Relaxed structures from a DFT study of these cases:
- an In vacancy near the interface of amorphous HfO2 on amorphous In3GaZn2O8
- an In vacancy with added H near the interface of amorphous HfO2 on amorphous In3GaZn2O8

They can include metastable forms and reference structures, such as a clean host or a free molecule. Learned potentials proposed many of the starting structures, and made any amorphous part.

A periodic cell (Ga10Hf40In29O160Zn20, charge +1), relaxed in r2SCAN:
259
Lattice="11 0 0 0 11 0 0 0 26.6804" pbc="T T T"
O 7.909 0.948 0
In 1.712 9.234 0.25
O 4.335 5.732 0.333
O 5.032 0.014 0.536
O 3.46 8.254 0.746
Ga 0.835 4.059 0.754
O 10.516 5.385 0.936
In 9.632 1.81 0.964
Zn 5.038 1.88 1.08
O 0.389 7.785 1.142
O 6.994 5.289 1.431
Zn 6.899 7.379 1.413
O 7.408 9.627 1.475
O 8.846 7.325 1.613
In 9.599 9.382 1.798
In 1.898 0.94 1.948
O 0.577 2.591 1.936
O 0.692 10.214 1.906
O 1.932 5.024 2.011
In 4.854 9.497 1.963
In 3.648 6.495 2.112
Zn 7.198 0.424 2.18
In 8.872 5.239 2.338
O 3.557 2.158 2.433
Zn 5.907 4.102 2.439
Ga 0.717 6.435 2.403
O 9.211 0.395 2.51
O 6.402 2.26 2.525
O 9.126 3.18 2.807
O 5.385 7.6 2.773
O 3.122 10.408 2.97
Zn 3.008 3.792 3.317
O 2.1 7.317 3.307
O 4.59 5.003 3.469
O 5.803 10.707 3.535
O 10.504 5.894 3.683
In 1.516 9.231 3.678
Zn 4.263 0.861 3.826
O 10.258 9.081 3.907
Zn 7.72 2.35 3.98
In 10.98 3.398 3.99
O 7.88 5.615 4.237
O 0.653 1.294 4.309
In 9.948 0.109 4.547
In 5.782 6.544 4.638
In 9.243 7.358 4.677
O 1.855 3.913 4.852
O 8.028 0.657 5.032
O 7.282 8.057 4.975
In 6.655 9.939 5.31
O 3.535 1.403 5.487
O 7.056 3.039 5.705
O 9.811 3.715 5.674
O 3.84 6.888 5.654
Ga 8.082 4.602 5.814
O 1.826 9.232 5.76
In 1.561 1.244 6.214
In 2.613 5.263 6.241
O 6.246 5.395 6.32
O 4.731 9.739 6.294
Ga 3.383 8.486 6.39
O 10.703 0.032 6.592
O 9.93 7.949 6.56
Ga 4.265 0.444 6.899
Zn 5.425 3.578 6.853
Zn 0.338 9.184 7.021
In 7.603 1.415 7.051
O 7.332 10.356 7.264
O 8.745 5.379 7.428
O 5.53 1.628 7.481
O 1.031 5.56 7.537
O 3.778 4.255 7.605
In 10.533 4.018 7.693
O 2.709 0.277 7.846
O 0.854 2.322 7.898
Ga 9.139 7.115 7.944
O 9.076 2.369 8.109
Zn 6.662 5.968 8.075
O 2.978 8.042 8.256
In 10.364 0.648 8.575
O 4.499 7.326 8.636
O 7.497 7.536 8.735
O 6.339 4.259 8.941
Zn 1.386 6.679 9.023
O 0.626 9.585 8.967
In 6.913 9.553 9.103
Zn 2.124 2.09 9.33
O 10.372 7.116 9.335
Zn 5.413 1.262 9.505
In 4.368 4.46 9.632
In 2.75 9.914 9.561
O 9.001 10.09 9.64
O 4.907 10.369 9.607
O 7.276 1.348 9.732
In 8.029 3.421 9.83
O 10.011 4.322 9.801
O 4.463 6.668 9.781
O 4.013 2.458 9.883
Ga 10.315 8.874 10.214
O 10.429 1.198 10.534
O 2.267 0.634 10.671
Ga 9.782 5.952 10.846
O 1.703 6.787 10.866
O 1.663 3.216 11.023
In 8.485 0.612 11.246
O 7.968 5.365 11.234
O 6.573 9.132 11.153
O 9.201 7.756 11.412
In 7.131 7.219 11.647
O 3.275 9.261 11.576
Ga 4.995 10.01 11.649
In 10.662 3.047 11.665
Zn 0.794 0.312 11.838
O 8.539 2.733 11.814
In 3.535 1.977 11.912
O 4.019 4.305 11.864
O 0.141 9.466 11.857
In 1.976 5.027 11.995
O 5.387 0.846 12.204
O 10.752 5.204 12.249
In 1.732 8.172 12.59
O 5.362 6.853 12.667
Zn 8.07 4.24 12.967
O 8.252 10.647 13.029
O 10.85 1.436 13.116
Ga 4.937 5.181 13.212
In 9.423 8.859 13.226
O 2.617 1.035 13.535
O 2.259 6.378 13.579
O 6.318 4.066 13.684
O 5.183 9.822 13.665
O 1.201 3.863 13.869
O 10.858 7.556 13.91
O 7.772 7.696 13.892
Zn 5.87 8.042 14.141
Hf 6.325 0.417 14.219
Zn 3.329 10.374 14.323
O 9.202 4.71 14.444
Hf 0.116 5.638 14.421
Zn 9.755 0.721 14.665
Hf 1.176 2.04 14.682
O 2.321 8.729 14.68
O 4.327 5.279 14.981
O 5.196 1.915 15.05
O 0.44 10.894 15.334
O 8.036 0.451 15.364
Hf 3.115 6.942 15.441
Zn 8.312 6.688 15.469
O 10.399 2.431 15.622
Hf 5.821 3.901 15.705
O 4.891 7.941 15.756
O 1.547 5.766 16.019
O 2.447 2.406 16.215
O 5.814 10.752 16.152
O 7.496 2.816 16.332
O 6.963 5.458 16.319
O 10.05 6.001 16.27
O 3.076 10.766 16.272
Hf 9.255 3.905 16.411
Hf 1.356 9.728 16.64
Hf 4.323 1.232 16.835
O 7.644 7.956 16.976
Hf 5.807 8.954 17.236
Hf 7.778 0.943 17.305
O 4.699 3.395 17.295
O 2.486 7.837 17.337
O 10.8 8.313 17.372
O 0.083 4.084 17.618
O 9.457 10.691 17.631
Hf 0.626 6.443 17.721
Hf 1.966 3.332 17.905
O 8.598 4.649 18.204
O 5.936 1.28 18.299
O 9.207 2.068 18.264
Hf 7.063 6.026 18.304
Hf 9.025 8.812 18.303
O 1.272 10.672 18.447
O 5.306 7.404 18.455
O 4.466 9.92 18.535
O 7.213 10.03 18.525
O 3.347 1.915 18.662
O 2.166 5.153 18.778
O 0.875 2.124 19.127
Hf 10.463 0.55 19.22
O 5.963 4.826 19.312
Hf 5.222 3.013 19.418
Hf 10.008 3.664 19.443
Hf 3.573 8.151 19.365
O 10.649 5.855 19.525
O 8.328 7.189 19.458
O 1.444 7.697 19.744
O 9.993 9.483 19.979
Hf 5.895 10.718 20.047
Hf 2.484 0.668 20.059
O 6.795 2.431 20.501
O 4.492 1.038 20.718
O 9.8 1.923 20.712
O 8.678 4.5 20.739
Hf 1.497 5.761 20.669
O 3.596 6.602 20.681
O 2.696 9.693 20.722
O 5.081 9.06 20.924
O 0.625 0.172 20.993
O 4.277 3.693 21.133
O 0.451 3.976 21.055
Hf 9.262 6.348 21.131
Hf 0.68 9.066 21.187
O 7.325 10.68 21.4
O 2.282 1.915 21.703
O 0.068 6.969 21.899
Hf 7.46 3.465 21.996
Hf 0.3 2.126 22.072
O 7.998 7.614 22.086
Hf 4.381 5.486 22.211
O 6.394 5.194 22.388
Hf 4.127 2.14 22.637
O 2.241 5.618 22.555
Hf 3.888 9.125 22.581
Hf 8.185 9.525 22.666
O 1.94 8.551 22.82
O 10.198 9.402 22.794
O 4.184 0.021 23.117
O 8.842 5.368 23.098
O 6.168 2.344 23.267
O 8.868 2.601 23.286
O 4.784 7.365 23.289
O 4.02 4.043 23.623
O 0.593 0.654 23.726
O 0.415 3.23 23.818
Hf 7.245 6.578 23.802
Hf 1.33 6.858 23.829
O 7.263 8.637 24.273
O 8.594 10.909 24.277
Hf 9.711 4.189 24.54
O 3.194 1.824 24.555
Hf 7.502 1.701 24.693
Hf 10.493 10.239 24.688
O 6.119 0.175 24.945
O 10.915 5.893 24.919
O 3.711 9.192 24.873
O 5.742 5.781 25
O 2.783 6.294 25.067
O 0.565 8.488 25.244
Hf 4.112 0.111 25.257
Hf 1.16 1.887 25.262
O 8.044 3.494 25.515
O 8.382 6.267 25.516
Hf 3.853 4.305 25.593
Hf 4.468 7.372 25.586
Hf 7.278 9.865 26.069
O 10.829 0.558 26.204
O 10.596 3.119 26.216
O 9.283 9.134 26.231
O 2.171 3.487 26.297
Zn 6.759 4.689 26.3
O 5.292 3.139 26.351
Hf 10.019 7.098 26.361
O 2.37 0.299 26.514
O 6.02 8.283 26.564

A periodic cell (Ga10Hf40In29O160Zn20, charge +1, net moment 2 μB), relaxed in r2SCAN:
259
Lattice="11 0 0 0 11 0 0 0 26.6804" pbc="T T T"
In 1.718 9.228 0.245
O 4.347 5.733 0.334
O 5.061 0.012 0.501
Ga 0.826 4.076 0.743
O 3.469 8.25 0.728
O 10.502 5.391 0.93
In 9.62 1.817 0.966
Zn 5.084 1.876 1.069
O 0.398 7.783 1.138
O 6.993 5.282 1.439
Zn 6.89 7.36 1.409
O 7.386 9.656 1.484
O 8.836 7.336 1.574
In 9.577 9.394 1.794
In 1.903 0.948 1.878
O 0.581 2.593 1.919
In 4.876 9.498 1.934
O 0.666 10.233 1.863
O 1.936 5.058 1.969
In 3.65 6.51 2.113
Zn 7.194 0.418 2.268
In 8.876 5.259 2.345
O 3.569 2.154 2.386
Ga 0.718 6.447 2.414
O 9.196 0.405 2.524
O 6.406 2.261 2.541
Zn 5.917 4.109 2.482
O 9.117 3.187 2.778
O 5.39 7.607 2.778
O 3.119 10.416 2.866
Zn 3.007 3.79 3.236
O 2.097 7.341 3.314
O 4.581 5.017 3.483
In 1.499 9.272 3.621
O 5.762 10.695 3.558
O 10.491 5.922 3.681
Zn 4.208 0.849 3.805
O 10.23 9.073 3.879
Zn 7.737 2.377 4
In 10.961 3.337 3.976
O 7.872 5.633 4.236
O 0.593 1.26 4.312
In 9.9 0.067 4.582
O 1.831 3.917 4.731
In 5.771 6.574 4.667
In 9.257 7.369 4.717
O 7.98 0.659 5.041
O 7.293 8.076 5
In 6.598 9.935 5.335
O 3.459 1.352 5.467
O 9.743 3.633 5.631
O 3.804 6.925 5.648
O 1.859 9.501 5.649
O 7.009 3.066 5.707
Ga 8.068 4.613 5.807
In 2.559 5.26 6.114
In 1.499 1.08 6.206
O 6.292 5.461 6.355
Ga 3.287 8.511 6.383
O 4.693 9.728 6.381
O 10.06 7.923 6.573
O 10.644 10.954 6.607
Ga 4.23 0.462 6.882
Zn 5.419 3.643 6.866
In 7.54 1.425 7.049
Zn 0.496 9.138 7.093
O 0.893 5.487 7.317
O 7.267 10.362 7.283
O 8.793 5.342 7.432
O 5.477 1.653 7.466
O 3.735 4.287 7.494
In 10.513 3.918 7.648
O 2.708 0.368 7.926
O 0.811 2.231 7.915
Ga 9.351 7.031 7.958
O 2.379 8.223 8.001
O 9.025 2.346 8.115
Zn 6.766 5.967 8.125
In 10.278 0.611 8.58
Zn 1.513 6.58 8.776
O 7.753 7.492 8.793
O 6.237 4.263 8.945
O 5.056 7.722 8.875
In 6.81 9.443 9.051
O 0.474 9.777 9.062
Zn 2.14 2.058 9.304
O 10.59 7.106 9.41
In 2.684 9.82 9.416
Zn 5.324 1.311 9.469
In 4.18 4.593 9.546
O 7.179 1.42 9.733
O 5.305 6.726 9.725
O 8.861 10.103 9.677
O 4.802 10.409 9.657
In 7.956 3.439 9.827
O 9.986 4.29 9.796
O 3.939 2.52 9.899
O 2.549 5.759 10.14
Ga 10.209 8.907 10.206
O 10.352 1.176 10.556
O 2.336 0.474 10.829
Ga 9.77 5.94 10.805
O 1.63 2.958 11.12
O 6.51 9.138 11.141
In 8.356 0.619 11.222
O 7.977 5.328 11.217
In 6.992 7.149 11.34
O 9.117 7.732 11.353
O 3.111 9.271 11.53
In 10.601 3.035 11.643
Ga 4.946 10.052 11.614
Zn 0.688 0.335 11.812
O 8.502 2.733 11.821
O 0.039 9.475 11.883
In 3.606 2.018 11.988
O 4.027 4.158 12.036
In 2.038 4.914 11.979
O 10.893 5.312 12.145
O 5.404 0.853 12.215
O 5.368 6.814 12.614
In 1.574 8.382 12.857
Zn 8.07 4.256 12.964
O 8.133 10.657 13.016
O 10.836 1.445 13.15
Ga 4.959 5.166 13.24
In 9.261 8.836 13.171
O 2.244 6.484 13.441
O 2.655 1.048 13.59
O 5.117 9.812 13.61
O 6.362 4.101 13.739
O 1.215 3.901 13.851
O 10.793 7.62 13.918
O 7.743 7.698 13.972
Zn 5.858 8.034 14.057
Hf 6.338 0.388 14.21
O 9.296 4.67 14.377
Hf 0.124 5.669 14.371
Zn 3.384 10.434 14.424
Zn 9.78 0.728 14.719
Hf 1.195 2.062 14.673
O 2.326 8.786 14.77
O 4.32 5.298 14.998
O 5.242 1.927 15.056
O 8.05 0.442 15.381
Hf 3.143 6.957 15.437
O 0.475 10.909 15.354
Zn 8.329 6.745 15.519
O 10.434 2.435 15.65
Hf 5.855 3.914 15.731
O 4.91 7.954 15.721
O 1.541 5.814 15.949
O 5.785 10.72 16.106
O 2.466 2.434 16.207
O 10.057 6.011 16.232
O 7.532 2.835 16.336
O 6.993 5.471 16.328
O 3.076 10.789 16.342
Hf 9.292 3.929 16.391
Hf 1.35 9.746 16.688
Hf 4.348 1.253 16.832
O 7.662 7.963 17.014
Hf 5.825 8.949 17.224
Hf 7.814 0.965 17.318
O 4.706 3.408 17.305
O 2.509 7.822 17.33
O 10.813 8.313 17.388
O 0.116 4.118 17.6
O 9.495 10.706 17.642
Hf 0.645 6.438 17.704
Hf 1.996 3.337 17.909
O 8.638 4.672 18.185
O 5.954 1.286 18.275
O 9.229 2.085 18.274
Hf 7.092 6.035 18.317
Hf 9.043 8.831 18.327
O 5.32 7.395 18.437
O 4.501 9.908 18.535
O 7.234 10.054 18.507
O 1.284 10.682 18.484
O 3.364 1.915 18.662
O 2.184 5.174 18.753
O 0.886 2.145 19.122
Hf 10.478 0.571 19.244
O 5.994 4.824 19.312
Hf 5.244 3.016 19.424
Hf 10.037 3.688 19.436
Hf 3.604 8.153 19.373
O 10.673 5.877 19.514
O 8.346 7.205 19.473
O 1.476 7.718 19.748
O 10.008 9.501 19.995
Hf 5.909 10.717 20.041
Hf 2.503 0.682 20.074
O 6.824 2.431 20.486
O 4.516 1.047 20.711
O 9.817 1.952 20.718
O 8.692 4.518 20.717
Hf 1.522 5.781 20.662
O 3.623 6.596 20.671
O 2.719 9.71 20.73
O 5.098 9.057 20.921
O 0.641 0.192 21.008
O 0.472 4 21.045
O 4.3 3.702 21.129
Hf 9.285 6.359 21.14
Hf 0.702 9.082 21.196
O 7.346 10.675 21.384
O 2.299 1.939 21.7
O 0.093 6.983 21.893
Hf 7.486 3.474 21.983
Hf 0.316 2.15 22.079
O 8.019 7.622 22.088
Hf 4.401 5.496 22.218
O 6.414 5.199 22.384
O 2.259 5.634 22.549
Hf 4.146 2.157 22.639
Hf 3.906 9.133 22.586
Hf 8.201 9.533 22.669
O 1.96 8.562 22.823
O 10.215 9.407 22.798
O 4.189 0.035 23.104
O 8.863 5.377 23.08
O 6.185 2.357 23.245
O 8.887 2.618 23.28
O 4.803 7.366 23.279
O 4.034 4.055 23.623
O 0.597 0.674 23.72
O 0.428 3.256 23.816
Hf 7.259 6.586 23.8
Hf 1.343 6.866 23.831
O 7.271 8.646 24.274
O 8.609 10.924 24.261
O 3.205 1.841 24.548
Hf 9.713 4.213 24.547
Hf 7.517 1.712 24.68
Hf 10.501 10.256 24.692
O 6.131 0.187 24.913
O 10.932 5.905 24.922
O 3.744 9.198 24.857
O 5.758 5.79 25
O 2.797 6.302 25.062
Hf 4.124 0.123 25.242
O 0.57 8.5 25.239
Hf 1.162 1.906 25.254
O 8.043 3.509 25.5
O 8.403 6.257 25.495
Hf 3.858 4.307 25.596
Hf 4.484 7.374 25.584
Hf 7.271 9.893 26.075
O 10.834 0.582 26.198
O 10.594 3.13 26.208
O 9.28 9.155 26.23
O 5.301 3.136 26.333
O 2.174 3.492 26.299
Zn 6.754 4.682 26.309
Hf 10.021 7.113 26.363
O 2.374 0.291 26.479
O 6.029 8.289 26.57
O 7.918 0.96 26.654

A periodic cell (Ga10Hf40In29O160Zn20, charge -1), relaxed in r2SCAN:
259
Lattice="11 0 0 0 11 0 0 0 26.6804" pbc="T T T"
O 4.347 5.731 0.316
In 1.724 9.242 0.252
O 5.071 -0.001 0.494
Ga 0.835 4.072 0.746
O 3.472 8.25 0.706
O 10.508 5.389 0.921
In 9.622 1.825 0.962
Zn 5.089 1.859 1.08
O 0.393 7.787 1.125
O 7.011 5.281 1.419
Zn 6.898 7.365 1.405
O 7.409 9.659 1.472
O 8.843 7.33 1.569
In 9.592 9.384 1.798
O 0.577 2.596 1.91
In 4.871 9.492 1.937
O 0.682 10.226 1.868
In 1.89 0.955 1.953
O 1.934 5.038 1.984
In 3.652 6.489 2.099
Zn 7.227 0.406 2.311
O 3.577 2.156 2.398
Zn 5.938 4.09 2.443
In 8.879 5.251 2.352
Ga 0.722 6.443 2.399
O 9.23 0.402 2.498
O 6.436 2.252 2.529
O 5.384 7.592 2.736
O 9.134 3.184 2.773
O 3.126 10.405 2.884
Zn 3.025 3.783 3.304
O 2.108 7.346 3.256
O 4.603 4.993 3.428
O 5.779 10.689 3.533
In 1.505 9.256 3.639
O 10.496 5.921 3.671
Zn 4.238 0.842 3.808
O 10.237 9.083 3.878
Zn 7.751 2.417 4.021
In 10.981 3.359 4.001
O 7.864 5.582 4.238
O 0.68 1.272 4.282
In 9.947 0.113 4.556
In 5.771 6.544 4.632
In 9.247 7.357 4.702
O 1.849 3.913 4.792
O 7.285 8.066 4.842
O 8.005 0.667 4.984
In 6.638 9.912 5.311
O 3.496 1.342 5.459
O 9.727 3.619 5.632
O 3.822 6.837 5.574
O 7.013 3.047 5.736
O 1.814 9.289 5.666
Ga 8.019 4.63 5.875
O 4.714 9.642 6.236
In 1.554 1.204 6.26
In 2.605 5.224 6.255
O 6.271 5.479 6.355
Ga 3.31 8.408 6.37
O 10.687 0.074 6.556
O 9.894 7.979 6.563
Ga 4.221 0.335 6.839
Zn 5.444 3.521 6.927
In 7.59 1.38 7.043
Zn 0.363 9.171 6.979
O 7.399 10.306 7.209
O 5.506 1.479 7.433
O 8.79 5.35 7.428
O 0.93 5.555 7.367
In 10.516 4.016 7.632
O 3.765 4.146 7.559
O 2.701 0.17 7.818
O 0.884 2.365 7.934
Ga 9.146 7.088 7.956
O 2.708 7.986 8.046
O 9.06 2.292 8.146
Zn 6.307 6.13 8.116
In 10.411 0.62 8.602
O 7.537 7.599 8.725
O 6.328 3.972 8.774
O 0.527 9.78 8.861
Zn 1.536 6.618 8.998
In 7.057 9.702 9.141
Zn 2.067 2.977 9.337
O 10.431 7.027 9.29
Zn 5.275 1.24 9.419
In 2.65 9.629 9.352
O 7.167 0.993 9.672
In 4.405 4.553 9.657
O 5.27 6.422 9.697
O 9.112 10.047 9.73
O 4.756 10.278 9.719
In 8.019 3.416 9.754
O 10.047 4.247 9.796
O 3.924 2.449 9.939
O 2.325 5.043 9.909
Ga 10.554 8.791 10.248
O 10.497 1.21 10.567
O 1.467 8.028 10.614
Ga 9.761 5.94 10.779
In 6.827 7.062 10.967
O 7.971 5.283 11.144
In 8.525 0.571 11.217
O 6.626 9.14 11.169
O 2.517 10.878 11.19
O 1.66 2.801 11.319
O 9.132 7.678 11.319
Ga 5.135 10.151 11.63
O 8.47 2.693 11.721
In 10.595 3.065 11.652
Zn 0.741 0.405 11.917
In 3.637 2.027 12.009
O 4.082 4.184 12.04
In 2.058 4.876 11.994
O 10.877 9.653 12.042
O 10.885 5.25 12.136
O 3.18 9.864 12.063
O 5.462 0.933 12.259
O 5.522 6.821 12.635
In 1.455 8.293 12.709
Zn 8.068 4.261 12.892
O 8.108 10.743 13.035
In 9.181 8.814 13.074
O 10.793 1.526 13.193
Ga 5.026 5.196 13.23
O 2.288 6.455 13.415
O 2.664 1.133 13.627
O 5.233 9.839 13.647
O 6.397 4.082 13.748
O 1.241 3.928 13.908
O 10.749 7.542 13.851
Zn 5.927 8.045 14.05
Hf 6.393 0.41 14.214
O 7.802 7.949 14.262
Zn 3.349 10.396 14.274
O 9.274 4.648 14.364
Hf 0.106 5.654 14.36
Zn 9.792 0.722 14.714
Hf 1.194 2.094 14.693
O 2.268 8.758 14.697
O 4.353 5.314 14.983
O 5.242 1.941 15.082
O 8.09 0.445 15.414
Hf 3.135 6.97 15.369
O 0.496 10.952 15.372
Zn 8.38 6.768 15.575
O 10.432 2.447 15.695
Hf 5.852 3.918 15.728
O 4.895 7.98 15.704
O 1.547 5.847 15.947
O 2.471 2.424 16.238
O 10.064 5.987 16.244
O 5.854 10.765 16.172
O 7.016 5.464 16.339
O 3.124 10.756 16.268
O 7.521 2.831 16.364
Hf 9.277 3.922 16.387
Hf 1.393 9.752 16.637
Hf 4.355 1.24 16.82
O 7.64 7.934 17.099
Hf 5.82 8.948 17.204
Hf 7.803 0.949 17.325
O 4.706 3.423 17.32
O 2.519 7.84 17.33
O 10.81 8.31 17.382
O 0.132 4.123 17.618
Hf 0.657 6.448 17.693
O 9.496 10.697 17.658
Hf 2.012 3.342 17.921
O 8.642 4.667 18.203
O 5.949 1.292 18.304
O 9.235 2.074 18.291
Hf 7.1 6.037 18.322
Hf 9.05 8.828 18.337
O 5.305 7.397 18.435
O 4.496 9.912 18.536
O 7.241 10.053 18.529
O 1.309 10.68 18.465
O 3.374 1.916 18.671
O 2.201 5.188 18.76
O 0.9 2.14 19.129
Hf 10.495 0.566 19.231
O 5.993 4.836 19.33
Hf 3.591 8.151 19.331
Hf 5.248 3.022 19.416
Hf 10.046 3.679 19.43
O 10.681 5.875 19.523
O 8.358 7.193 19.497
O 1.466 7.718 19.744
O 10.014 9.497 20.008
Hf 5.922 10.722 20.038
Hf 2.516 0.672 20.062
O 6.827 2.445 20.497
O 4.524 1.048 20.72
O 9.835 1.937 20.723
O 8.715 4.504 20.733
Hf 1.525 5.782 20.657
O 3.619 6.618 20.675
O 2.733 9.7 20.724
O 5.126 9.069 20.931
O 0.659 0.182 21.003
O 0.488 3.994 21.047
O 4.292 3.704 21.125
Hf 9.298 6.35 21.14
Hf 0.713 9.079 21.192
O 7.358 10.693 21.391
O 2.31 1.93 21.698
O 0.1 6.982 21.902
Hf 7.489 3.483 21.988
Hf 0.332 2.144 22.073
O 8.034 7.622 22.093
Hf 4.402 5.499 22.201
O 6.415 5.208 22.376
O 2.264 5.633 22.547
Hf 4.152 2.155 22.631
Hf 3.92 9.133 22.57
Hf 8.212 9.536 22.66
O 1.97 8.561 22.819
O 10.227 9.408 22.798
O 4.189 0.035 23.104
O 8.858 5.372 23.087
O 6.189 2.362 23.249
O 8.894 2.615 23.278
O 4.815 7.366 23.277
O 4.042 4.058 23.614
O 0.613 0.67 23.723
O 0.436 3.249 23.813
Hf 7.258 6.595 23.796
Hf 1.348 6.87 23.825
O 7.274 8.657 24.263
O 8.619 10.925 24.253
O 3.216 1.846 24.548
Hf 9.727 4.204 24.539
Hf 7.527 1.709 24.674
Hf 10.508 10.252 24.69
O 3.752 9.199 24.849
O 6.135 0.192 24.908
O 10.931 5.907 24.911
O 5.761 5.785 24.993
O 2.802 6.302 25.052
Hf 4.127 0.122 25.243
O 0.582 8.503 25.236
Hf 1.173 1.897 25.264
O 8.051 3.51 25.494
O 8.398 6.274 25.492
Hf 3.868 4.302 25.587
Hf 4.487 7.376 25.578
Hf 7.277 9.898 26.075
O 10.84 0.576 26.196
O 10.6 3.126 26.201
O 9.285 9.152 26.218
O 5.301 3.133 26.346
O 2.174 3.505 26.283
Zn 6.762 4.684 26.295
Hf 10.022 7.112 26.357
O 2.384 0.307 26.49
O 7.931 0.963 26.635
O 6.041 8.287 26.554
